Relaxed crystal structures

Ge3Te4 (R-3m), relaxed in r2SCAN:
{"group": "R-3m", "cell": {"a": 4.031, "c": 41.873}, "sites": [["Ge", "3a", 0, 0, 0], ["Ge", "6c", 0, 0, 0.2439], ["Te", "6c", 0, 0, 0.1258], ["Te", "6c", 0, 0, 0.3743]]}

HfTe4 (P4/mcc), relaxed in r2SCAN:
{"group": "P4/mcc", "cell": {"a": 6.641, "c": 7.334}, "sites": [["Hf", "2a", 0, 0, 0.25], ["Te", "8m", 0.1352, 0.3284, 0]]}

HfTe5 (Cmcm), relaxed in r2SCAN:
{"group": "Cmcm", "cell": {"a": 4.023, "b": 15.3, "c": 13.83}, "sites": [["Hf", "4c", 0, 0.3146, 0.25], ["Te", "4c", 0, 0.671, 0.25], ["Te", "8f", 0, 0.9243, 0.1507], ["Te", "8f", 0, 0.2134, 0.4341]]}

In2Te (P-3m1), relaxed in r2SCAN:
{"group": "P-3m1", "cell": {"a": 4.423, "c": 5.515}, "sites": [["In", "2d", "1/3", "2/3", 0.328], ["Te", "1a", 0, 0, 0]]}

Sn2Te3 (R-3m), relaxed in r2SCAN:
{"group": "R-3m", "cell": {"a": 4.253, "c": 31.39}, "sites": [["Sn", "6c", 0, 0, 0.3962], ["Te", "3a", 0, 0, 0], ["Te", "6c", 0, 0, 0.2175]]}

Sn2Te3 (R-3m), relaxed in r2SCANh:
{"group": "R-3m", "cell": {"a": 4.238, "c": 31.422}, "sites": [["Sn", "6c", 0, 0, 0.3959], ["Te", "3a", 0, 0, 0], ["Te", "6c", 0, 0, 0.2182]]}

Ba3Sn2 (P43212), relaxed in r2SCAN:
{"group": "P4_32_12", "cell": {"a": 6.68, "c": 18.021}, "sites": [["Ba", "4a", 0.1765, 0.1765, 0], ["Ba", "8b", 0.0834, 0.3411, 0.386], ["Sn", "8b", 0.0851, 0.1723, 0.7974]]}

Ba3Sn2 (P4/mbm), relaxed in r2SCAN:
{"group": "P4/mbm", "cell": {"a": 9.055, "c": 5.27}, "sites": [["Ba", "2a", 0, 0, 0], ["Ba", "4h", 0.1672, 0.6672, 0.5], ["Sn", "4g", 0.3851, 0.8851, 0]]}

In2Te (P-3m1), relaxed in r2SCAN:
{"group": "P-3m1", "cell": {"a": 4.248, "c": 13.708}, "sites": [["In", "2d", "1/3", "2/3", 0.0613], ["In", "2d", "1/3", "2/3", 0.2663], ["Te", "2d", "1/3", "2/3", 0.6296]]}
